Relaxed structures from a DFT study of these cases:
- MoOF4 adsorbed on a full inhibitor layer of (dimethylamino)trimethylsilane (bound by SiMe3(NMe2) + H* → SiC3H9* + C2H7N; 2.8 per nm²) on amorphous SiO2 with 4.1 OH per nm²
- the reaction MoOF4 → MoOF3* + F* at a full inhibitor layer of (dimethylamino)trimethylsilane (bound by SiMe3(NMe2) + H* → SiC3H9* + C2H7N; 2.8 per nm²) on amorphous SiO2 with 4.1 OH per nm²
- the reaction O-[C3H9Si]* + MoOF4 → O-MoOF3* + [C3H9Si]F at a full inhibitor layer of (dimethylamino)trimethylsilane (bound by SiMe3(NMe2) + H* → SiC3H9* + C2H7N; 2.8 per nm²) on amorphous SiO2 with 4.1 OH per nm²
- the reaction O-H* + MoOF4 → O-MoOF3* + HF at a full inhibitor layer of (dimethylamino)trimethylsilane (bound by SiMe3(NMe2) + H* → SiC3H9* + C2H7N; 2.8 per nm²) on amorphous SiO2 with 4.1 OH per nm²
- MoOF4 adsorbed on a full inhibitor layer of (dimethylamino)trimethylsilane (bound by SiMe3(NMe2) + H* → SiC3H9* + C2H7N; 2.8 per nm²), less one molecule per cell, on amorphous SiO2 with 4.1 OH per nm²
- the reaction MoOF4 → MoOF3* + F* at a full inhibitor layer of (dimethylamino)trimethylsilane (bound by SiMe3(NMe2) + H* → SiC3H9* + C2H7N; 2.8 per nm²), less one molecule per cell, on amorphous SiO2 with 4.1 OH per nm²
- the reaction O-H* + MoOF4 → O-MoOF3* + HF at a full inhibitor layer of (dimethylamino)trimethylsilane (bound by SiMe3(NMe2) + H* → SiC3H9* + C2H7N; 2.8 per nm²), less one molecule per cell, on amorphous SiO2 with 4.1 OH per nm²
- the reaction O-[C3H9Si]* + MoOF4 → O-MoOF3* + [C3H9Si]F at a full inhibitor layer of (dimethylamino)trimethylsilane (bound by SiMe3(NMe2) + H* → SiC3H9* + C2H7N; 2.8 per nm²), less one molecule per cell, on amorphous SiO2 with 4.1 OH per nm²

They can include metastable forms and reference structures, such as a clean host or a free molecule. Learned potentials proposed many of the starting structures, and made any amorphous part.

A slab (C12F4H44MoO61Si33), relaxed in r2SCAN+rVV10 with the first 34 atoms held:
155
Lattice="12.0481 0 0 -0.1842 12.0409 0 0 0 35" pbc="T T F"
H 6.495 8.504 6
H 1.397 2.37 6.221
H 5.891 4.253 6.189
H 11.44 11.547 6.236
O 0.269 11.591 6.618
O 0.771 2.226 6.933
O 8.161 3.645 7.092
H 10.633 4.226 7.212
Si 6.606 3.958 7.436
Si 6.571 8.685 7.449
Si 0.771 0.764 7.654
O 7.192 10.182 7.743
H 2.94 4.14 7.884
Si 9.444 3.98 8.027
O 5.941 2.668 8.147
O 7.549 7.546 8.092
O 5.076 8.57 8.086
O 2.237 0.405 8.21
O 6.488 5.182 8.481
O 9.145 0.083 8.704
O 11.695 0.874 8.784
O 9.067 5.368 8.81
O 3.884 10.753 8.875
O 9.703 2.679 8.951
Si 7.654 6.183 8.968
Si 7.948 10.878 9.001
Si 3.326 0.06 9.346
Si 10.2 1.178 9.301
Si 4.285 9.267 9.312
O 8.806 9.659 9.647
O 2.968 8.441 9.835
O 6.863 11.426 10.101
O 5.329 9.28 10.562
O 2.308 11.819 10.685
Si 3.003 4.303 9.33
O 3.027 5.897 9.475
O 4.475 1.161 9.664
Si 5.358 2.519 9.663
O 4.362 3.737 9.989
O 1.778 3.62 10.148
O 7.306 6.471 10.511
Si 2.856 7.028 10.584
O 6.529 2.665 10.788
O 10.344 1.094 10.903
Si 9.185 9.482 11.217
O 1.412 6.788 11.289
O 10.672 10.024 11.45
O 11.739 3.26 11.599
O 4.124 7.055 11.607
Si 1.305 3.324 11.672
O 9.017 7.97 11.74
Si 7.104 11.498 11.719
O 9.06 3.171 11.763
Si 10.459 2.339 11.946
Si 4.996 8.402 11.932
O 7.929 0.891 12.022
Si 7.612 2.467 11.975
Si 7.69 7.061 11.957
Si 1.98 0.317 12.105
O 8.172 10.369 12.102
O 1.995 1.945 12.206
O 0.275 11.893 12.278
O 6.426 7.929 12.527
O 1.723 4.575 12.649
Si 1.178 6.108 12.747
Si 11.449 10.625 12.723
O 5.893 11.344 12.793
O 4.05 9.283 12.908
O 8.056 5.869 12.965
O 0.391 9.414 13.148
O 2.681 11.611 13.23
O 11.711 6.094 13.341
O 10.732 1.762 13.424
O 7.108 2.831 13.485
O 1.926 7.174 13.74
Si 3.343 10.313 13.939
O 10.44 11.182 13.877
Si 1.147 8.521 14.262
Si 5.881 11.401 14.442
Si 10.266 0.626 14.478
O 9.382 4.152 14.484
Si 8.595 5.584 14.458
O 8.689 0.913 14.706
Si 7.409 1.892 14.783
O 6.148 0.899 14.94
Si 11.298 6.548 14.866
O 9.695 6.71 14.914
O 2.278 9.5 14.866
O 4.434 10.895 14.952
H 10.08 4.045 15.141
O 6.979 10.453 15.119
O -0.037 7.977 15.227
H 1.924 0.639 15.294
O 7.285 5.66 15.39
H 5.952 7.622 15.543
O 10.973 0.806 15.899
H 1.567 2.188 16.041
O 11.84 5.491 15.967
C 1.684 1.121 16.246
H 4.434 2.599 16.172
O 7.516 2.762 16.17
H 11.674 10.074 16.202
H 7.367 5.532 16.342
H 2.693 6.302 16.325
H 9.086 8.669 16.313
H 5.061 4.241 16.389
C 5.731 8.214 16.431
H 4.69 8.543 16.381
Si 6.855 9.687 16.604
H 3.358 3.896 16.692
C 4.37 3.496 16.792
Si 0.131 0.376 16.95
H 2.55 0.986 16.896
H 2.033 7.794 16.992
C 8.596 9.267 17.084
H 1.115 10.236 17.133
C 0.076 10.565 17.064
C 2.143 6.723 17.17
H 9.169 10.19 17.214
O 9.909 3.472 17.256
H 5.822 7.549 17.297
Si 0.499 5.881 17.442
H 5.062 11.1 17.546
Mo 8.397 3.016 17.781
H 1.155 3.497 17.802
H 11.149 7.892 17.839
C 6.085 10.854 17.842
F 7.585 4.721 17.944
H 11.595 10.201 17.947
F 8.61 1.187 17.974
H 8.634 8.712 18.024
H 6.648 11.78 17.953
H 2.772 6.607 18.057
C 0.77 4.318 18.408
C 11.36 6.966 18.377
H 10.412 6.446 18.543
F 6.267 2.479 18.584
Si 4.736 3.127 18.564
C 11.723 0.967 18.653
H 11.502 2.028 18.719
H 3.866 0.835 18.821
H 6.038 10.375 18.825
H 11.888 3.988 18.87
H 10.844 0.416 18.994
H 1.484 4.509 19.215
H 5.394 5.433 19.157
H 0.489 0.746 19.349
C 3.71 1.789 19.328
H 2.646 2.032 19.279
H 11.767 7.234 19.356
F 8.625 3.116 19.626
C 4.82 4.637 19.632
H 3.816 5.018 19.835
H 3.978 1.657 20.379
H 5.286 4.407 20.593

A slab (C9F3H35MoO61Si32), relaxed in r2SCAN+rVV10 with the first 34 atoms held:
141
Lattice="12.0481 0 0 -0.1842 12.0409 0 0 0 35" pbc="T T F"
H 6.495 8.504 6
H 1.397 2.37 6.221
H 5.891 4.253 6.189
H 11.44 11.547 6.236
O 0.269 11.591 6.618
O 0.771 2.226 6.933
O 8.161 3.645 7.092
H 10.633 4.226 7.212
Si 6.606 3.958 7.436
Si 6.571 8.685 7.449
Si 0.771 0.764 7.654
O 7.192 10.182 7.743
H 2.94 4.14 7.884
Si 9.444 3.98 8.027
O 5.941 2.668 8.147
O 7.549 7.546 8.092
O 5.076 8.57 8.086
O 2.237 0.405 8.21
O 6.488 5.182 8.481
O 9.145 0.083 8.704
O 11.695 0.874 8.784
O 9.067 5.368 8.81
O 3.884 10.753 8.875
O 9.703 2.679 8.951
Si 7.654 6.183 8.968
Si 7.948 10.878 9.001
Si 3.326 0.06 9.346
Si 10.2 1.178 9.301
Si 4.285 9.267 9.312
O 8.806 9.659 9.647
O 2.968 8.441 9.835
O 6.863 11.426 10.101
O 5.329 9.28 10.562
O 2.308 11.819 10.685
Si 3.005 4.305 9.329
O 3.021 5.899 9.475
O 4.473 1.162 9.663
Si 5.356 2.519 9.66
O 4.367 3.741 9.988
O 1.784 3.617 10.147
O 7.31 6.467 10.512
Si 2.851 7.029 10.586
O 6.531 2.654 10.782
O 10.336 1.093 10.903
Si 9.186 9.484 11.218
O 1.406 6.789 11.291
O 10.667 10.035 11.46
O 11.738 3.264 11.579
O 4.123 7.051 11.604
Si 1.304 3.325 11.669
O 9.02 7.971 11.738
Si 7.101 11.494 11.718
O 9.055 3.176 11.753
Si 10.457 2.349 11.932
Si 4.996 8.398 11.931
O 7.921 0.888 12.049
Si 7.611 2.467 11.971
Si 7.696 7.057 11.959
Si 1.98 0.316 12.109
O 8.17 10.368 12.102
O 1.992 1.945 12.205
O 0.274 11.898 12.286
O 6.427 7.923 12.525
O 1.714 4.577 12.647
Si 11.434 10.641 12.738
Si 1.169 6.111 12.752
O 5.882 11.323 12.775
O 4.042 9.275 12.903
O 8.079 5.868 12.965
O 0.36 9.426 13.181
O 2.681 11.609 13.234
O 10.724 1.795 13.417
O 11.706 6.088 13.361
O 7.108 2.849 13.477
O 1.913 7.184 13.738
Si 3.342 10.307 13.939
O 10.416 11.219 13.877
Si 1.136 8.525 14.275
Si 5.884 11.384 14.424
Si 10.28 0.669 14.489
Si 8.571 5.602 14.48
O 9.309 4.145 14.593
O 8.713 0.982 14.774
Si 7.391 1.901 14.769
O 6.153 0.886 14.898
Si 11.296 6.544 14.889
O 9.692 6.707 14.925
O 2.275 9.5 14.868
O 4.445 10.875 14.947
O 7.002 10.458 15.096
H 10.093 4.097 15.152
O 7.227 5.735 15.349
O -0.035 7.97 15.251
H 2.13 0.712 15.504
H 5.882 7.69 15.556
O 11.051 0.856 15.87
O 11.816 5.476 15.989
H 1.591 2.29 16.063
O 7.37 2.795 16.16
H 11.767 10.159 16.236
H 7.177 5.605 16.3
H 2.745 6.065 16.304
H 9.105 8.619 16.265
C 1.747 1.255 16.373
C 5.735 8.268 16.469
H 4.704 8.63 16.486
Si 6.907 9.708 16.593
H 2.178 7.65 16.836
Si 0.171 0.467 16.979
C 8.652 9.254 17.027
H 2.534 1.239 17.132
C 2.218 6.593 17.103
H 9.252 10.165 17.11
C 0.163 10.657 17.098
H 1.208 10.348 17.161
H 5.855 7.585 17.315
Si 0.538 5.86 17.444
H 5.231 11.268 17.546
O 9.51 3.905 17.642
Mo 8.039 3.15 17.822
H 11.304 7.956 17.82
C 6.217 10.906 17.846
H 1.212 3.499 17.9
F 6.912 4.651 17.92
F 8.584 1.384 17.964
H 2.834 6.514 18.003
H 8.706 8.731 17.985
H 11.692 10.279 17.982
H 6.874 11.761 18.002
C 11.486 7.036 18.376
C 0.755 4.321 18.451
C 11.625 1.085 18.629
H 11.207 2.087 18.568
H 10.52 6.569 18.588
H 6.101 10.4 18.809
H 11.852 3.979 18.855
H 10.845 0.419 19.003
H 1.407 4.552 19.298
H -0.109 7.307 19.333
H 0.387 1.102 19.363
F 7.609 2.967 19.614

A slab (C9F4H36MoO61Si32), relaxed in r2SCAN+rVV10 with the first 34 atoms held:
143
Lattice="12.0481 0 0 -0.1842 12.0409 0 0 0 27.5" pbc="T T F"
H 6.495 8.504 6
H 1.397 2.37 6.221
H 5.891 4.253 6.189
H 11.44 11.547 6.235
O 0.269 11.591 6.618
O 0.771 2.226 6.933
O 8.161 3.645 7.092
H 10.633 4.226 7.212
Si 6.606 3.958 7.436
Si 6.571 8.685 7.449
Si 0.771 0.764 7.654
O 7.192 10.182 7.743
H 2.94 4.14 7.884
Si 9.444 3.98 8.027
O 5.941 2.668 8.148
O 7.549 7.546 8.092
O 5.076 8.57 8.086
O 2.237 0.405 8.21
O 6.488 5.182 8.481
O 9.145 0.083 8.704
O 11.695 0.874 8.784
O 9.067 5.368 8.81
O 3.884 10.753 8.875
O 9.703 2.679 8.951
Si 7.654 6.183 8.968
Si 7.948 10.878 9
Si 3.326 0.06 9.347
Si 10.2 1.178 9.301
Si 4.285 9.267 9.312
O 8.806 9.659 9.647
O 2.968 8.441 9.835
O 6.863 11.426 10.101
O 5.329 9.28 10.562
O 2.308 11.819 10.685
Si 3.009 4.302 9.329
O 3.027 5.898 9.461
O 4.472 1.162 9.663
Si 5.358 2.518 9.658
O 4.371 3.741 9.99
O 1.792 3.62 10.156
O 7.285 6.459 10.511
Si 2.857 7.022 10.576
O 6.545 2.65 10.762
O 10.336 1.095 10.907
Si 9.209 9.481 11.212
O 1.416 6.781 11.284
O 10.69 10.021 11.487
O 11.741 3.259 11.573
O 4.138 7.039 11.586
Si 1.308 3.322 11.676
O 9.008 7.961 11.707
Si 7.114 11.479 11.72
O 9.051 3.179 11.771
Si 10.456 2.353 11.934
Si 7.671 7.076 11.939
Si 4.976 8.404 11.919
Si 7.602 2.464 11.971
Si 2.002 0.306 12.127
O 7.904 0.882 12.055
O 8.2 10.367 12.095
O 1.994 1.938 12.21
O 0.305 11.869 12.346
O 6.413 7.958 12.532
O 1.707 4.579 12.657
Si 1.184 6.123 12.755
Si 11.408 10.649 12.793
O 5.921 11.234 12.792
O 4.002 9.257 12.881
O 7.976 5.926 13.023
O 2.743 11.617 13.242
O 11.716 6.124 13.349
O 0.279 9.417 13.309
O 10.706 1.84 13.436
O 7.064 2.864 13.448
O 1.939 7.203 13.72
O 10.348 11.279 13.864
Si 3.366 10.295 13.952
Si 1.157 8.512 14.327
Si 5.936 11.33 14.44
Si 10.212 0.724 14.504
Si 8.332 6.121 14.599
O 9.66 7.056 14.675
O 6.091 0.852 14.846
O 8.656 1.103 14.782
Si 7.274 1.941 14.785
Si 11.202 6.644 14.817
H 6.563 7.436 14.826
O 2.29 9.509 14.882
H 4.21 3.26 14.983
H 4.956 4.867 15.02
O 4.521 10.754 14.958
O 7.117 10.51 15.15
H 2.057 0.763 15.305
O 7.069 6.804 15.349
O 0.056 7.885 15.338
O 8.799 4.774 15.359
H 1.397 2.378 15.607
C 4.528 4.075 15.64
H 8.148 4.129 15.719
O 10.954 0.846 15.903
H 10.583 4.893 15.989
O 11.379 5.461 15.953
C 1.665 1.43 16.077
O 7.114 2.912 16.073
H 3.632 4.475 16.123
H 9.77 9.539 16.219
H 0.172 10.321 16.27
H 2.478 1.629 16.777
H 8.804 8.162 16.751
Si 7.458 10.238 16.778
Si 0.2 0.657 16.924
Si 5.744 3.477 16.911
C 8.996 9.219 16.919
H 5.719 8.472 16.999
F 1.691 6.45 17.068
C 0.295 10.879 17.198
H 8.859 0.296 17.346
H 4.772 1.224 17.317
H 7.116 0.529 17.494
H 6.766 5.671 17.462
C 5.995 9.376 17.545
F 1.076 4.033 17.561
H 5.117 10.023 17.588
H 1.305 10.681 17.566
C 7.742 11.859 17.65
C 5.024 2.095 17.926
H 9.4 9.323 17.929
H 11.635 10.463 17.917
C 6.374 4.821 18.022
Mo 0.377 5.664 18.111
F 11.466 7.244 18.06
H 11.336 2.443 18.388
H 4.104 2.452 18.398
C 11.764 1.452 18.531
F 10.834 4.771 18.467
H 6.243 9.075 18.567
H 5.7 1.779 18.723
H 7.16 4.444 18.68
H 5.561 5.19 18.653
H 7.801 11.667 18.726
H 11.018 0.834 19.038
H 0.575 1.55 19.199
O 1.04 5.771 19.627

A slab (C9F4H36MoO61Si32), relaxed in r2SCAN+rVV10 with the first 34 atoms held:
143
Lattice="12.0481 0 0 -0.1842 12.0409 0 0 0 27.5" pbc="T T F"
H 6.495 8.504 6
H 1.397 2.37 6.221
H 5.891 4.253 6.189
H 11.44 11.547 6.235
O 0.269 11.591 6.618
O 0.771 2.226 6.933
O 8.161 3.645 7.092
H 10.633 4.226 7.212
Si 6.606 3.958 7.436
Si 6.571 8.685 7.449
Si 0.771 0.764 7.654
O 7.192 10.182 7.743
H 2.94 4.14 7.884
Si 9.444 3.98 8.027
O 5.941 2.668 8.148
O 7.549 7.546 8.092
O 5.076 8.57 8.086
O 2.237 0.405 8.21
O 6.488 5.182 8.481
O 9.145 0.083 8.704
O 11.695 0.874 8.784
O 9.067 5.368 8.81
O 3.884 10.753 8.875
O 9.703 2.679 8.951
Si 7.654 6.183 8.968
Si 7.948 10.878 9
Si 3.326 0.06 9.347
Si 10.2 1.178 9.301
Si 4.285 9.267 9.312
O 8.806 9.659 9.647
O 2.968 8.441 9.835
O 6.863 11.426 10.101
O 5.329 9.28 10.562
O 2.308 11.819 10.685
Si 3.009 4.3 9.33
O 3.004 5.895 9.47
O 4.468 1.166 9.662
Si 5.357 2.52 9.658
O 4.377 3.75 9.986
O 1.802 3.593 10.152
O 7.276 6.464 10.506
Si 2.845 7.024 10.584
O 6.545 2.646 10.758
O 10.342 1.101 10.907
Si 9.214 9.483 11.212
O 1.407 6.781 11.303
O 10.695 10.012 11.507
O 11.745 3.273 11.56
O 4.134 7.038 11.586
Si 1.313 3.312 11.673
O 9.009 7.962 11.695
Si 7.118 11.481 11.721
O 9.049 3.187 11.756
Si 10.457 2.37 11.922
Si 7.668 7.085 11.928
Si 4.975 8.403 11.916
Si 7.604 2.466 11.967
Si 2.006 0.289 12.136
O 7.91 0.885 12.055
O 8.204 10.37 12.092
O 1.981 1.924 12.219
O 0.319 11.834 12.368
O 6.413 7.964 12.529
O 1.731 4.568 12.647
Si 1.194 6.106 12.774
Si 11.394 10.641 12.826
O 5.927 11.235 12.794
O 4.003 9.259 12.873
O 7.976 5.937 13.008
O 2.752 11.614 13.259
O 10.711 1.871 13.427
O 7.062 2.87 13.439
O 11.747 6.062 13.419
O 0.221 9.397 13.393
O 1.945 7.199 13.725
O 10.326 11.313 13.859
Si 3.379 10.285 13.958
Si 1.155 8.492 14.361
Si 5.949 11.336 14.443
Si 10.222 0.762 14.501
Si 8.352 6.136 14.576
O 9.683 7.072 14.644
O 6.093 0.862 14.834
O 8.669 1.142 14.799
Si 7.272 1.957 14.783
H 4.247 3.516 14.854
H 5.181 5.019 14.894
Si 11.209 6.617 14.869
H 6.598 7.466 14.863
O 2.31 9.481 14.878
O 4.542 10.736 14.961
H 1.602 2.317 15.124
O 7.149 10.547 15.149
O 8.805 4.749 15.269
O 7.106 6.811 15.354
O 0.111 7.815 15.408
C 4.639 4.298 15.511
H 8.162 4.136 15.693
H 1.549 11.563 15.807
O 11.005 0.884 15.877
H 10.458 4.85 15.857
H 0.581 3.494 15.963
H 3.781 4.814 15.951
O 11.23 5.444 16.026
C 1.201 2.608 16.101
O 7.095 2.934 16.063
H 9.437 8.781 16.168
H 10.053 10.422 16.386
H 2.046 2.896 16.73
Si 0.27 1.181 16.847
Si 5.725 3.576 16.838
C 9.345 9.684 16.767
Si 7.614 10.337 16.757
C 1.172 11.721 16.817
H 4.504 1.423 17.082
H 0.648 10.812 17.124
H 6.435 8.179 17.156
H 8.525 0.615 17.349
H 6.94 5.627 17.536
H 5.378 9.566 17.473
H 2.041 11.844 17.469
H 6.781 0.416 17.568
C 6.399 9.186 17.569
C 4.813 2.234 17.746
F 9.437 6.663 17.738
C 7.563 11.962 17.669
H 9.639 9.436 17.79
F 9.893 4.162 17.94
C 6.396 4.823 18.032
H 3.91 2.665 18.188
F 11.925 7.163 18.181
F 0.332 4.632 18.433
Mo 10.858 5.682 18.429
C 11.672 1.466 18.562
H 5.404 1.814 18.562
H 10.898 2.232 18.588
H 5.581 5.278 18.601
H 6.625 9.111 18.636
H 7.071 4.34 18.743
H 7.714 11.764 18.735
H 11.242 0.539 18.951
H 0.427 1.771 19.237
O 10.523 5.766 20.05

A slab (C9F4H36MoO61Si32), relaxed in r2SCAN+rVV10 with the first 34 atoms held:
143
Lattice="12.0481 0 0 -0.1842 12.0409 0 0 0 27.5" pbc="T T F"
H 6.495 8.504 6
H 1.397 2.37 6.221
H 5.891 4.253 6.189
H 11.44 11.547 6.235
O 0.269 11.591 6.618
O 0.771 2.226 6.933
O 8.161 3.645 7.092
H 10.633 4.226 7.212
Si 6.606 3.958 7.436
Si 6.571 8.685 7.449
Si 0.771 0.764 7.654
O 7.192 10.182 7.743
H 2.94 4.14 7.884
Si 9.444 3.98 8.027
O 5.941 2.668 8.148
O 7.549 7.546 8.092
O 5.076 8.57 8.086
O 2.237 0.405 8.21
O 6.488 5.182 8.481
O 9.145 0.083 8.704
O 11.695 0.874 8.784
O 9.067 5.368 8.81
O 3.884 10.753 8.875
O 9.703 2.679 8.951
Si 7.654 6.183 8.968
Si 7.948 10.878 9
Si 3.326 0.06 9.347
Si 10.2 1.178 9.301
Si 4.285 9.267 9.312
O 8.806 9.659 9.647
O 2.968 8.441 9.835
O 6.863 11.426 10.101
O 5.329 9.28 10.562
O 2.308 11.819 10.685
Si 3.008 4.303 9.33
O 3.022 5.899 9.466
O 4.472 1.162 9.663
Si 5.358 2.518 9.659
O 4.371 3.742 9.989
O 1.792 3.62 10.157
O 7.287 6.459 10.512
Si 2.854 7.024 10.581
O 6.544 2.65 10.765
O 10.338 1.096 10.907
Si 9.213 9.479 11.209
O 1.415 6.785 11.296
O 10.699 10.012 11.47
O 11.742 3.263 11.577
O 4.136 7.042 11.591
Si 1.309 3.324 11.679
O 9.009 7.961 11.708
Si 7.118 11.478 11.719
O 9.053 3.179 11.77
Si 10.458 2.353 11.935
Si 7.671 7.077 11.94
Si 4.975 8.407 11.92
Si 7.604 2.464 11.973
Si 2.002 0.307 12.127
O 7.906 0.882 12.055
O 8.207 10.369 12.091
O 1.994 1.94 12.21
O 0.306 11.867 12.341
O 6.412 7.959 12.533
O 1.713 4.579 12.66
Si 1.189 6.122 12.767
Si 11.412 10.642 12.777
O 5.925 11.232 12.791
O 4 9.265 12.877
O 7.979 5.93 13.026
O 2.743 11.629 13.249
O 0.287 9.414 13.294
O 10.709 1.835 13.434
O 11.728 6.115 13.379
O 7.074 2.863 13.453
O 1.945 7.206 13.729
O 10.334 11.266 13.831
Si 3.369 10.303 13.951
Si 1.16 8.519 14.325
Si 5.942 11.329 14.439
Si 10.219 0.706 14.49
Si 8.347 6.116 14.6
O 9.669 7.06 14.679
O 6.1 0.851 14.844
O 8.668 1.097 14.786
Si 7.286 1.937 14.788
Si 11.211 6.656 14.84
H 6.57 7.418 14.858
O 2.292 9.517 14.878
H 4.213 3.359 15.018
H 5.033 4.929 15.047
O 4.526 10.755 14.957
O 7.123 10.508 15.145
H 2.004 1.115 15.313
O 8.827 4.765 15.346
O 0.061 7.906 15.344
O 7.089 6.787 15.368
H 1.245 2.671 15.687
H 8.179 4.121 15.71
C 4.579 4.156 15.671
O 10.984 0.785 15.876
H 10.604 4.92 16.035
O 11.39 5.501 16.004
C 1.583 1.726 16.117
O 7.132 2.906 16.076
H 3.709 4.595 16.169
H 9.838 9.709 16.186
H 0.967 10.607 16.521
H 8.968 8.259 16.685
H 2.392 1.956 16.812
Si 7.492 10.246 16.769
Si 5.783 3.501 16.927
C 9.089 9.322 16.881
Si 0.192 0.818 16.957
H 5.909 8.346 17.05
F 1.644 6.561 17.22
H 8.762 0.378 17.326
H 4.721 1.282 17.304
C 0.516 11.121 17.37
H 7.01 0.487 17.518
H 6.846 5.668 17.508
C 6.084 9.305 17.542
H 5.153 9.875 17.514
C 7.688 11.876 17.649
H 11.719 10.523 17.717
F 1.016 4.162 17.78
C 5.011 2.134 17.923
H 9.49 9.424 17.893
C 6.465 4.804 18.055
F 11.372 7.379 18.057
Mo 0.284 5.807 18.224
H 1.262 11.132 18.169
H 11.075 2.576 18.271
H 4.106 2.524 18.399
C 11.569 1.629 18.487
F 10.723 4.926 18.525
H 6.315 9.094 18.59
H 5.67 1.781 18.717
H 7.273 4.399 18.67
H 5.682 5.16 18.729
H 7.787 11.68 18.721
H 10.835 0.968 18.956
H 0.309 1.823 19.218
O 0.863 5.979 19.767

A slab (C9H36O60Si32), relaxed in r2SCAN+rVV10 with the first 34 atoms held:
137
Lattice="12.0481 0 0 -0.1842 12.0409 0 0 0 27.5" pbc="T T F"
H 6.495 8.504 6
H 1.397 2.37 6.221
H 5.891 4.253 6.189
H 11.44 11.547 6.235
O 0.269 11.591 6.618
O 0.771 2.226 6.933
O 8.161 3.645 7.092
H 10.633 4.226 7.212
Si 6.606 3.958 7.436
Si 6.571 8.685 7.449
Si 0.771 0.764 7.654
O 7.192 10.182 7.743
H 2.94 4.14 7.884
Si 9.444 3.98 8.027
O 5.941 2.668 8.148
O 7.549 7.546 8.092
O 5.076 8.57 8.086
O 2.237 0.405 8.21
O 6.488 5.182 8.481
O 9.145 0.083 8.704
O 11.695 0.874 8.784
O 9.067 5.368 8.81
O 3.884 10.753 8.875
O 9.703 2.679 8.951
Si 7.654 6.183 8.968
Si 7.948 10.878 9
Si 3.326 0.06 9.347
Si 10.2 1.178 9.301
Si 4.285 9.267 9.312
O 8.806 9.659 9.647
O 2.968 8.441 9.835
O 6.863 11.426 10.101
O 5.329 9.28 10.562
O 2.308 11.819 10.685
Si 3.013 4.302 9.327
O 3.04 5.898 9.452
O 4.472 1.161 9.661
Si 5.356 2.516 9.656
O 4.373 3.74 9.99
O 1.795 3.616 10.149
O 7.29 6.453 10.516
Si 2.86 7.019 10.569
O 6.542 2.639 10.758
O 10.337 1.099 10.907
Si 9.213 9.479 11.212
O 1.414 6.775 11.26
O 10.693 10.014 11.501
O 11.738 3.276 11.555
O 4.139 7.038 11.584
O 9.041 3.187 11.745
Si 1.306 3.326 11.669
O 9.007 7.962 11.703
Si 7.114 11.476 11.719
Si 10.451 2.374 11.916
Si 7.671 7.079 11.943
Si 4.971 8.406 11.919
Si 7.6 2.464 11.965
Si 1.994 0.294 12.13
O 7.898 0.881 12.071
O 8.204 10.369 12.091
O 1.97 1.929 12.201
O 0.31 11.832 12.373
O 6.41 7.963 12.531
O 1.716 4.583 12.642
Si 1.184 6.13 12.737
Si 11.38 10.64 12.827
O 5.917 11.215 12.782
O 3.991 9.258 12.877
O 7.985 5.952 13.047
O 11.727 6.135 13.334
O 2.741 11.624 13.256
O 10.691 1.878 13.424
O 7.07 2.877 13.44
O 0.183 9.395 13.417
O 1.946 7.223 13.685
O 10.3 11.317 13.848
Si 3.353 10.287 13.955
Si 1.134 8.482 14.363
Si 5.928 11.325 14.427
Si 10.209 0.763 14.493
Si 8.351 6.161 14.621
H 4.241 3.515 14.673
O 9.713 7.038 14.718
O 6.085 0.852 14.805
O 8.664 1.151 14.826
Si 7.259 1.952 14.776
H 5.197 4.999 14.779
H 6.632 7.552 14.82
H 1.879 1.799 14.927
Si 11.243 6.541 14.86
O 2.27 9.505 14.882
O 4.52 10.74 14.956
O 7.122 10.534 15.148
H 0.817 3.194 15.192
C 4.607 4.284 15.358
O 8.724 4.792 15.388
O 7.116 6.913 15.356
O 0.134 7.761 15.416
C 1.376 2.399 15.689
H 8.046 4.163 15.713
H 3.735 4.815 15.748
O 11.022 0.863 15.857
H 10.569 4.779 15.927
O 11.389 5.295 15.877
O 7.027 2.918 16.058
H 2.152 2.876 16.29
H 9.958 10.187 16.333
H 9.253 8.574 16.393
H 1.33 11.276 16.545
Si 5.612 3.554 16.742
Si 0.266 1.366 16.763
C 9.22 9.564 16.843
Si 7.531 10.316 16.767
H 4.408 1.388 16.94
H 6.156 8.267 17.107
H 8.573 0.548 17.348
C 0.957 11.884 17.374
H 6.816 0.472 17.528
H 6.727 5.646 17.465
H 5.242 9.732 17.495
C 4.682 2.2 17.617
C 6.223 9.255 17.562
C 7.558 11.954 17.66
H 11.144 3.267 17.84
H 9.529 9.474 17.889
H 1.999 0.108 17.997
H 3.761 2.611 18.038
C 6.195 4.83 17.956
H 0.291 11.256 17.971
C 11.63 2.352 18.185
H 5.259 1.784 18.445
H 5.343 5.265 18.485
H 6.455 9.116 18.622
H 10.898 1.767 18.747
H 6.856 4.383 18.702
H 7.669 11.76 18.731
H 0.376 2.646 18.876
